Relaxed structures from a DFT study of randomly placed O atoms on N sites in TiN (Fm-3m); 5.8 per 100 lattice sites, or 12% of the N sites

They can include metastable forms, forms that only their symmetry keeps from distorting, and reference structures, such as a clean host or a free molecule. Many lattices were held, and may come from another functional. Learned potentials proposed many of the starting structures, and made any amorphous part.

A periodic cell (92 N, 12 O and 104 Ti atoms), relaxed in PBEsol with the lattice free:
208
Lattice="6.3318 -8.4388 6.3344 -10.5321 -6.3156 -0.0028 4.2174 -6.3276 -10.5515" pbc="T T T"
Ti 2.115 -10.565 -8.459
Ti -2.105 -10.548 -8.45
N -4.188 -14.752 -8.428
N -2.101 -12.657 -8.442
Ti -4.22 -12.628 -8.426
Ti 0.009 -12.626 -8.365
N 0.005 -10.552 -8.44
N -4.217 -10.54 -8.435
Ti -0.007 -8.521 -8.445
Ti 4.228 -8.455 -8.443
N -2.099 -8.424 -8.448
N 2.101 -8.427 -8.429
Ti 2.193 -6.298 -8.436
N 4.224 -6.325 -8.436
Ti 6.264 -12.658 -6.358
Ti 2.124 -12.644 -6.351
N 2.116 -6.322 -6.351
Ti 2.023 -4.224 -6.35
Ti -2.082 -16.878 -6.322
N 0.014 -16.878 -6.309
O -2.093 -14.772 -6.326
Ti 0.096 -14.774 -6.339
N 2.136 -14.758 -6.34
Ti -4.279 -14.749 -6.331
N 0.005 -12.66 -6.318
N -4.208 -12.648 -6.333
Ti -2.111 -12.579 -6.338
N 4.22 -12.643 -6.322
O -6.314 -10.519 -6.336
Ti -4.132 -10.546 -6.343
N -2.092 -10.532 -6.328
Ti -0.004 -10.534 -6.316
N 2.11 -10.539 -6.335
Ti 4.226 -10.535 -6.306
N 6.341 -10.539 -6.332
N -4.22 -8.44 -6.332
Ti -2.101 -8.438 -6.346
N 0.01 -8.423 -6.329
Ti 2.117 -8.433 -6.348
N 4.212 -8.446 -6.322
Ti 4.232 -6.396 -6.314
Ti 0.007 -6.327 -6.235
Ti 6.359 -14.784 -4.3
Ti -2.103 -6.308 -4.303
Ti 2.117 -6.316 -4.299
O -0.004 -18.974 -4.245
Ti 2.193 -18.969 -4.191
N -2.089 -16.873 -4.223
N 2.111 -16.871 -4.219
Ti 4.233 -16.869 -4.217
N 6.343 -16.855 -4.226
Ti 0 -16.768 -4.218
Ti 2.112 -14.759 -4.215
N 4.235 -14.762 -4.197
N 8.455 -14.754 -4.205
N -4.197 -14.748 -4.236
N -0.002 -14.748 -4.236
N -2.102 -12.657 -4.231
Ti 0.009 -12.686 -4.227
N 2.127 -12.652 -4.227
Ti 4.242 -12.657 -4.213
N 6.327 -12.669 -4.232
Ti -4.206 -12.645 -4.245
N 0.005 -10.551 -4.227
N -4.216 -10.541 -4.243
Ti -2.111 -10.542 -4.212
Ti 2.121 -10.545 -4.219
N 4.227 -10.539 -4.208
Ti 6.344 -10.539 -4.235
N -6.314 -8.432 -4.23
Ti -4.213 -8.44 -4.223
N -2.108 -8.42 -4.214
Ti 0.003 -8.428 -4.189
N 2.115 -8.427 -4.22
Ti 4.223 -8.419 -4.197
N -4.206 -6.32 -4.233
N 0.003 -6.318 -4.226
N 4.217 -6.324 -4.215
Ti 0.003 -4.205 -4.197
N 2.12 -4.22 -4.234
Ti -2.105 -14.762 -4.126
Ti 8.354 -12.657 -4.111
Ti -6.313 -10.554 -4.129
Ti 0.019 -10.532 -2.195
Ti -4.29 -6.314 -2.211
Ti -0.006 -6.317 -2.221
Ti 0.006 -18.97 -2.125
Ti -2.078 -16.882 -2.118
N 0.02 -16.874 -2.112
Ti 2.12 -16.894 -2.106
Ti -4.206 -14.781 -2.127
N -2.088 -14.752 -2.096
Ti 0.036 -14.766 -2.125
N 2.117 -14.753 -2.097
Ti 4.136 -14.754 -2.115
O 6.329 -14.767 -2.095
N -4.202 -12.652 -2.107
N 4.229 -12.656 -2.111
N 8.437 -12.656 -2.083
Ti -2.11 -12.617 -2.113
N 0.002 -12.64 -2.111
Ti 2.107 -12.613 -2.105
Ti 6.342 -12.571 -2.122
N 2.104 -10.55 -2.1
N -6.33 -10.545 -2.105
Ti -4.21 -10.529 -2.141
N -2.088 -10.54 -2.099
Ti 4.206 -10.542 -2.11
N 6.328 -10.545 -2.104
Ti -2.094 -8.519 -2.096
Ti 2.106 -8.526 -2.103
N -8.413 -8.416 -2.108
Ti -6.323 -8.427 -2.101
N -4.205 -8.411 -2.106
N 0.009 -8.419 -2.125
N 4.211 -8.432 -2.105
N -6.319 -6.324 -2.099
O -2.115 -6.33 -2.089
O 2.093 -6.331 -2.092
Ti 4.308 -6.334 -2.124
Ti -2.087 -4.22 -2.102
N 0.005 -4.224 -2.105
Ti 2.085 -4.145 -2.114
Ti 0.084 -2.115 -2.138
Ti -0.015 -8.425 -0.109
N -2.091 -16.871 -0.009
Ti 0.009 -16.761 -0.007
Ti -2.099 -14.762 -0.017
N 0.012 -14.755 -0.001
Ti 2.121 -14.756 0.03
N 4.232 -14.775 -0.026
N -4.203 -14.749 0.003
Ti 0.01 -12.751 -0.011
Ti 4.238 -12.671 0.001
N 6.323 -12.659 0.001
Ti -4.207 -12.649 0.04
N -2.095 -12.635 -0.002
N 2.117 -12.636 0.006
Ti -6.313 -10.528 -0.022
N -4.212 -10.548 -0.002
Ti -2.172 -10.513 0.008
O 0.006 -10.541 0.01
Ti 2.185 -10.521 0.014
N 4.234 -10.547 -0.017
Ti 6.331 -10.534 0.023
Ti -4.174 -8.5 -0.002
Ti -8.418 -8.426 0.022
N -6.298 -8.419 -0.013
N -2.09 -8.421 -0.004
N 2.089 -8.428 0.009
Ti 4.209 -8.428 -0.012
N -8.436 -6.31 0.002
Ti -6.397 -6.321 0.016
O -4.19 -6.319 -0.019
O 0.013 -6.315 -0.021
N 4.224 -6.323 -0.019
N -6.302 -4.218 -0.004
N -2.109 -4.229 -0.006
N 2.101 -4.241 -0.001
Ti -4.203 -4.128 -0.01
Ti -0.011 -4.116 -0.023
N -0.012 -2.112 -0.021
Ti 0.005 -0.099 -0.012
Ti -2.089 -6.344 0.112
Ti 2.183 -6.348 0.108
Ti -2.124 -2.098 0.101
Ti 4.209 -10.552 2.035
Ti -6.3 -8.432 2.026
Ti 4.207 -6.329 2.046
Ti -2.078 -16.877 2.097
Ti -4.218 -14.759 2.127
N -2.105 -14.758 2.093
Ti 0.007 -14.733 2.128
N -4.205 -12.647 2.114
Ti -2.085 -12.642 2.098
N 0.014 -12.648 2.1
Ti 2.121 -12.636 2.118
N 4.227 -12.649 2.12
N -6.31 -10.537 2.112
Ti -4.211 -10.536 2.14
N -2.079 -10.53 2.098
N 2.108 -10.535 2.112
N 6.326 -10.547 2.121
N -4.225 -8.416 2.107
Ti -2.184 -8.433 2.088
O 0.005 -8.436 2.079
Ti 2.207 -8.44 2.122
N 4.237 -8.441 2.116
N -2.09 -6.339 2.13
N 2.105 -6.337 2.13
N 0.007 -4.217 2.108
Ti 2.125 -4.223 2.121
Ti 0.02 -10.622 2.192
Ti 0.006 -6.244 2.173
Ti -4.119 -12.637 4.124
Ti -2.077 -14.764 4.206
N -4.198 -14.747 4.227
N -2.091 -12.654 4.229
Ti 0.007 -12.655 4.219
N 2.124 -12.66 4.225
Ti 2.047 -10.554 4.208
Ti -2.103 -10.544 4.215
N -0.001 -10.538 4.234
O 4.233 -10.533 4.229
N 2.105 -8.443 4.206
Ti 4.218 -8.42 4.242
O 4.243 -6.331 4.248
Ti -0.002 -8.424 4.304

A periodic cell (92 N, 12 O and 104 Ti atoms), relaxed in PBEsol with the lattice free:
208
Lattice="-10.5387 -0.0023 -6.3175 -4.22 8.4372 8.4338 4.2257 8.4434 -8.4371" pbc="T T T"
N -6.311 8.44 -12.651
Ti -4.193 8.454 -12.642
Ti -4.22 6.33 -10.54
Ti -8.334 6.394 -10.526
N -6.3 6.352 -10.538
Ti -6.309 8.438 -10.548
N -4.2 8.446 -10.541
Ti -2.095 8.44 -10.546
N 0.006 8.431 -10.545
N -6.316 10.552 -10.544
Ti -4.206 10.554 -10.527
Ti -2.105 10.549 -8.52
Ti -8.334 4.23 -8.353
N -6.295 4.197 -8.439
N -8.45 6.319 -8.443
Ti -6.341 6.314 -8.422
N -4.212 6.344 -8.427
Ti -2.091 6.33 -8.44
Ti -8.347 8.416 -8.436
N -6.309 8.441 -8.426
Ti -4.215 8.441 -8.435
N -2.106 8.448 -8.422
N 2.119 8.445 -8.435
Ti 0.001 8.458 -8.426
N -8.414 10.536 -8.42
N -4.208 10.549 -8.421
Ti -6.321 10.568 -8.444
Ti -8.431 12.648 -8.424
N -6.321 12.667 -8.435
Ti 0.005 6.406 -6.409
Ti -2.105 12.751 -6.405
Ti -10.534 0.005 -6.316
Ti -8.435 2.099 -6.338
N -6.31 2.108 -6.312
N -8.429 4.218 -6.315
Ti -6.313 4.226 -6.333
N -4.224 4.213 -6.336
Ti -2.178 4.224 -6.317
Ti -8.436 6.335 -6.334
N -6.318 6.331 -6.317
Ti -4.202 6.331 -6.321
N -2.09 6.314 -6.318
N 2.105 6.315 -6.307
N -8.433 8.438 -6.329
Ti -6.319 8.43 -6.308
N -4.207 8.448 -6.326
Ti -2.105 8.363 -6.305
Ti 2.113 8.434 -6.323
N 0.001 8.461 -6.34
Ti -8.415 10.548 -6.304
N -6.329 10.545 -6.328
N 2.131 10.55 -6.336
Ti -4.293 10.559 -6.323
O -2.108 10.569 -6.319
Ti 0.088 10.552 -6.308
N -8.422 12.664 -6.324
Ti -6.3 12.663 -6.33
N -4.191 12.663 -6.301
N -10.532 14.768 -6.319
Ti -8.421 14.769 -6.329
N -6.313 14.767 -6.309
Ti -10.544 4.228 -6.246
Ti -10.533 8.432 -6.24
Ti -0.008 8.533 -4.3
Ti -10.565 10.55 -4.288
Ti -10.543 2.101 -4.213
N -8.438 2.11 -4.211
Ti -6.337 2.102 -4.199
N -4.226 2.11 -4.208
N -10.544 4.219 -4.207
Ti -8.427 4.214 -4.226
N -6.314 4.219 -4.211
Ti -4.182 4.204 -4.22
N -2.121 4.221 -4.216
O 2.056 4.216 -4.222
Ti -0.125 4.265 -4.196
Ti -10.528 6.329 -4.232
N -8.421 6.325 -4.21
Ti -6.323 6.323 -4.214
N -4.231 6.334 -4.214
Ti -2.179 6.34 -4.209
O 0.027 6.346 -4.223
N -10.535 8.442 -4.192
Ti -8.437 8.43 -4.207
N -6.321 8.431 -4.215
N -2.093 8.416 -4.208
N 2.102 8.437 -4.214
Ti -4.201 8.472 -4.224
N -8.433 10.543 -4.215
Ti -6.304 10.545 -4.222
N -4.187 10.545 -4.215
Ti -2.088 10.451 -4.223
Ti 2.103 10.536 -4.217
N -0.008 10.561 -4.208
Ti -4.291 12.563 -4.211
Ti 0.085 12.634 -4.232
N -10.524 12.653 -4.196
Ti -8.429 12.658 -4.211
N -6.328 12.669 -4.217
O -2.12 12.656 -4.213
Ti -10.528 14.771 -4.219
N -8.431 14.777 -4.22
Ti -6.391 14.782 -4.217
O -4.188 14.752 -4.21
Ti -8.333 10.538 -2.191
N -6.323 2.108 -2.115
Ti -4.206 2.098 -2.112
N -2.078 2.12 -2.116
N -12.639 4.224 -2.098
Ti -10.541 4.221 -2.111
N -8.433 4.221 -2.11
Ti -6.328 4.22 -2.084
N -4.229 4.217 -2.098
Ti -2.175 4.245 -2.116
O 0.024 4.192 -2.119
N -10.546 6.317 -2.108
Ti -8.428 6.338 -2.092
N -6.319 6.325 -2.108
Ti -4.205 6.328 -2.102
N -2.097 6.315 -2.109
Ti -2.174 8.34 -2.125
N -12.643 8.43 -2.1
Ti -10.527 8.357 -2.112
Ti -6.322 8.422 -2.111
N -4.217 8.443 -2.108
O -0.007 8.439 -2.119
N -8.43 8.45 -2.096
Ti -12.623 10.45 -2.112
N -6.333 10.544 -2.098
O -2.101 10.544 -2.123
O -10.519 10.561 -2.093
Ti -4.313 10.558 -2.109
Ti 0.083 10.641 -2.117
N -8.433 12.642 -2.099
Ti -10.48 12.745 -2.088
Ti -6.328 12.671 -2.099
N -4.199 12.663 -2.131
N -0.002 12.673 -2.122
N -6.319 14.774 -2.117
N -2.111 14.776 -2.12
Ti 0.009 14.768 -2.107
Ti 0.028 2.019 -2.026
Ti 0.002 6.303 -2.044
Ti -2.097 12.745 -2.023
Ti -4.214 14.772 -2.016
Ti -4.226 12.649 -0.076
N -4.222 2.112 0.01
Ti -2.111 2.118 -0.016
N -0.005 2.116 0.009
Ti -8.431 4.213 0.015
N -6.318 4.214 0.003
Ti -4.211 4.21 0.023
N -2.105 4.221 -0.008
N -12.645 6.326 0.01
Ti -10.543 6.331 0.021
N -8.435 6.315 -0.006
Ti -6.324 6.329 -0.003
N -4.215 6.327 0
Ti -2.104 6.322 -0.002
N -0.001 6.333 0
N -10.531 8.449 -0.007
Ti -8.437 8.367 0.002
N -6.331 8.445 0.001
Ti -4.215 8.441 0.005
N -2.099 8.439 -0.025
Ti -12.631 8.454 0.017
O -8.452 10.548 -0.01
N -4.196 10.548 -0.016
N 0.002 10.537 -0.034
N -12.675 10.571 -0.017
Ti -6.254 10.556 0.029
Ti -8.445 12.744 -0.007
N -6.334 12.656 0.015
N -2.108 12.659 -0.001
Ti 0.003 12.652 -0.007
N -4.206 14.77 0.007
Ti -2.098 14.773 0.004
Ti -10.643 10.54 0.081
Ti -2.108 10.545 0.094
Ti -8.439 6.325 2.037
Ti -4.219 10.469 2.038
Ti -2.016 12.658 2.021
N -4.237 4.215 2.116
Ti -2.122 4.22 2.103
N -6.336 6.336 2.122
Ti -4.219 6.336 2.105
N -2.106 6.333 2.107
N -12.647 8.427 2.122
Ti -10.535 8.429 2.11
N -8.437 8.433 2.108
Ti -6.338 8.432 2.114
N -4.211 8.433 2.114
Ti -2.096 8.451 2.1
N -6.305 10.554 2.115
N -2.128 10.568 2.14
O -4.194 12.659 2.149
Ti -8.407 10.538 2.173
N -4.215 6.31 4.217
Ti -6.244 6.411 4.221
Ti -2.129 6.357 4.221
N -10.534 8.428 4.218
N -6.326 8.447 4.22
Ti -4.221 8.381 4.221
Ti -8.437 8.501 4.213
Ti -6.384 10.539 4.215
O -4.195 10.593 4.215
Ti -6.337 8.42 6.321
N -4.214 8.425 6.328

A periodic cell (92 N, 12 O and 104 Ti atoms), relaxed in PBEsol with the lattice free:
208
Lattice="-0.0003 -8.4305 8.4307 -4.2214 8.4403 8.4407 -12.6598 -2.1093 -2.1089" pbc="T T T"
Ti -12.635 -4.144 0.003
N -12.657 -2.089 0.003
Ti -10.554 -2.099 -0.016
N -8.442 -2.111 -0.007
Ti -6.318 -2.116 0.012
Ti -8.511 -0.105 0.016
Ti -12.652 0.016 0.08
Ti -4.126 -0.019 0.074
N -12.665 -4.224 2.104
Ti -10.549 -4.208 2.112
N -8.422 -4.223 2.096
Ti -12.671 -2.116 2.121
N -10.557 -2.113 2.114
Ti -8.442 -2.104 2.108
N -6.334 -2.111 2.092
Ti -4.22 -2.112 2.099
N -2.09 -2.116 2.11
Ti -10.537 -0.076 2.1
N -12.65 0.01 2.118
N -8.443 0.021 2.1
N -4.228 0.001 2.109
Ti -2.11 -0.006 2.103
Ti -12.646 -6.325 2.177
Ti -6.311 -4.222 2.184
Ti -6.347 -0.003 2.195
Ti -8.356 2.119 2.195
Ti -6.328 -2.088 4.133
Ti -6.333 2.103 4.146
N -12.664 -6.328 4.233
Ti -10.567 -6.338 4.222
N -8.438 -6.32 4.217
Ti -12.691 -4.22 4.209
N -10.562 -4.21 4.213
Ti -8.44 -4.2 4.223
N -6.328 -4.203 4.226
Ti -4.214 -4.216 4.219
N -2.097 -4.212 4.209
N -12.663 -2.109 4.21
Ti -10.528 -2.09 4.234
N -8.422 -2.105 4.225
N -4.23 -2.107 4.225
Ti -2.112 -2.106 4.209
N -14.759 0.007 4.218
Ti -12.685 0.009 4.214
N -10.56 0.009 4.208
Ti -8.437 -0.002 4.216
N -6.323 0.006 4.237
Ti -4.209 0.004 4.212
N -2.109 0 4.22
Ti -14.77 2.119 4.236
N -12.651 2.116 4.202
N -8.434 2.111 4.229
N -4.229 2.111 4.232
Ti -2.114 2.102 4.205
N -14.776 4.223 4.222
N -10.55 4.212 4.218
N -6.319 4.212 4.23
Ti -4.211 4.215 4.238
N -2.123 4.216 4.226
Ti -10.538 2.093 4.291
Ti -8.437 -6.304 6.231
Ti -10.56 4.239 6.236
O -12.66 -8.432 6.311
Ti -10.446 -8.426 6.334
N -8.442 -8.423 6.329
N -10.549 -6.33 6.321
N -6.33 -6.348 6.336
N -2.111 -6.34 6.326
Ti -12.66 -6.239 6.332
Ti -4.21 -6.247 6.32
Ti -6.348 -4.303 6.317
N -12.648 -4.198 6.337
Ti -10.542 -4.223 6.253
N -8.445 -4.204 6.337
N -4.224 -4.192 6.323
Ti -2.105 -4.231 6.32
N -14.754 -2.105 6.336
Ti -12.64 -2.108 6.251
N -10.571 -2.117 6.338
Ti -8.537 -2.102 6.33
O -6.33 -2.104 6.32
Ti -4.125 -2.103 6.333
N -2.1 -2.107 6.325
Ti -14.775 0.006 6.343
N -12.657 -0.001 6.328
Ti -10.544 -0.003 6.322
N -8.424 0.005 6.327
Ti -6.319 0.008 6.314
N -4.23 -0.006 6.317
Ti -2.139 0.011 6.337
N -14.774 2.113 6.339
Ti -12.667 2.103 6.26
N -10.574 2.121 6.349
Ti -8.52 2.121 6.31
O -6.318 2.117 6.329
Ti -4.126 2.088 6.335
Ti -14.757 4.213 6.341
N -12.652 4.208 6.343
N -8.452 4.204 6.336
N -4.229 4.208 6.318
Ti -6.34 4.311 6.336
Ti -8.448 6.244 6.341
Ti -12.649 6.313 6.316
N -10.561 -8.425 8.431
O -6.324 -8.421 8.421
N -2.1 -8.422 8.427
Ti -10.658 -6.379 8.35
N -12.671 -6.346 8.431
O -8.464 -6.335 8.441
N -4.224 -6.338 8.428
Ti -2.208 -6.317 8.431
Ti -6.236 -6.236 8.434
Ti -12.737 -4.309 8.438
N -14.77 -4.198 8.436
N -6.319 -4.19 8.427
Ti -4.241 -4.21 8.434
N -2.115 -4.22 8.426
Ti -8.353 -4.147 8.43
Ti -14.852 -2.081 8.434
O -12.65 -2.117 8.445
N -8.42 -2.101 8.429
N -4.231 -2.096 8.429
Ti -2.112 -2.1 8.442
Ti -10.471 -2.001 8.423
N -14.771 0.003 8.439
Ti -12.701 0.024 8.431
N -10.56 0.005 8.441
N -6.323 -0.001 8.424
Ti -4.222 0.018 8.413
Ti -10.458 2.007 8.432
Ti -14.756 2.087 8.43
O -12.637 2.15 8.446
N -8.426 2.12 8.427
N -4.24 2.125 8.437
N -14.789 4.215 8.444
O -10.571 4.204 8.432
Ti -8.353 4.235 8.44
N -6.31 4.214 8.441
Ti -4.226 4.227 8.351
Ti -12.761 4.327 8.443
N -8.45 6.336 8.433
Ti -6.346 6.333 8.445
N -4.224 6.316 8.444
Ti -4.25 8.356 8.445
O -10.551 -4.214 8.458
Ti -6.334 -2.109 8.523
Ti -8.423 -0.003 8.45
Ti -6.344 2.105 8.525
Ti -12.742 -6.306 10.538
O -10.528 -6.308 10.506
N -6.323 -6.328 10.518
Ti -4.237 -6.312 10.547
N -2.109 -6.327 10.531
Ti -14.758 -4.207 10.537
N -12.645 -4.206 10.53
N -8.466 -4.226 10.528
Ti -6.349 -4.216 10.543
Ti -2.071 -4.217 10.534
N -14.765 -2.099 10.537
N -10.559 -2.097 10.532
Ti -8.448 -2.123 10.541
Ti -4.197 -2.104 10.538
Ti -14.76 0.014 10.532
N -12.664 0.004 10.533
N -8.434 0.005 10.547
Ti -6.312 0.02 10.541
N -4.226 -0.006 10.543
N -14.772 2.121 10.538
N -10.571 2.116 10.531
Ti -8.454 2.128 10.545
N -8.461 4.226 10.545
Ti -6.428 4.227 10.547
N -4.209 -4.205 10.552
Ti -10.556 -4.127 10.644
Ti -12.663 -2.105 10.626
N -6.322 -2.1 10.555
Ti -10.564 -0.002 10.564
Ti -4.19 2.045 10.557
Ti -12.677 2.112 10.639
N -6.317 2.128 10.557
O -4.219 4.227 10.552
Ti -12.678 -4.212 12.647
Ti -8.419 -4.21 12.644
Ti -6.341 -2.096 12.638
Ti -12.669 0.002 12.638
Ti -8.429 0.012 12.572
Ti -6.35 2.119 12.647
N -4.224 2.123 12.64
Ti -14.803 -2.097 12.652
N -12.672 -2.103 12.66
Ti -10.534 -2.103 12.666
N -8.439 -2.092 12.662
N -4.22 -2.102 12.652
N -14.789 0.002 12.66
N -10.544 0.006 12.653
N -6.338 0.008 12.66
Ti -4.224 0.011 12.664
Ti -10.524 2.116 12.658
N -8.44 2.108 12.659
Ti -10.662 0.024 14.684
Ti -4.234 2.124 14.675
N -14.791 -2.093 14.755
N -10.54 -2.078 14.777
N -6.335 -2.085 14.754
Ti -4.217 -2.098 14.76
O -8.468 0.007 14.774
Ti -6.248 -0.006 14.765
N -4.217 0.016 14.772
